Relaxed crystal structures

Lu2NiTiO6 (R3), relaxed in r2SCAN+U:
{"group": "R3", "cell": {"a": 5.361, "c": 13.896}, "sites": [["Lu", "3a", 0, 0, 0.37], ["Lu", "3a", 0, 0, 0.8716], ["Ti", "3a", 0, 0, 0.1539], ["Ni", "3a", 0, 0, 0.6536], ["O", "9b", 0.2685, 0.965, 0.2507], ["O", "9b", 0.6705, 0.9461, 0.7544]]}

CaNiTi2O6 (R3), relaxed in r2SCAN+U:
{"group": "R3", "cell": {"a": 5.171, "c": 14.269}, "sites": [["Ni", "3a", 0, 0, 0.347], ["Ca", "3a", 0, 0, 0.6294], ["Ti", "3a", 0, 0, 0.1404], ["Ti", "3a", 0, 0, 0.8459], ["O", "9b", 0.3166, 0.067, 0.2417], ["O", "9b", 0.6795, 0.9906, 0.7533]]}

SrNiTi2O6 (R3), relaxed in r2SCAN+U:
{"group": "R3", "cell": {"a": 5.231, "c": 14.447}, "sites": [["Ni", "3a", 0, 0, 0.345], ["Sr", "3a", 0, 0, 0.6146], ["Ti", "3a", 0, 0, 0.1386], ["Ti", "3a", 0, 0, 0.8401], ["O", "9b", 0.318, 0.1009, 0.2391], ["O", "9b", 0.6771, 0.9954, 0.7525]]}
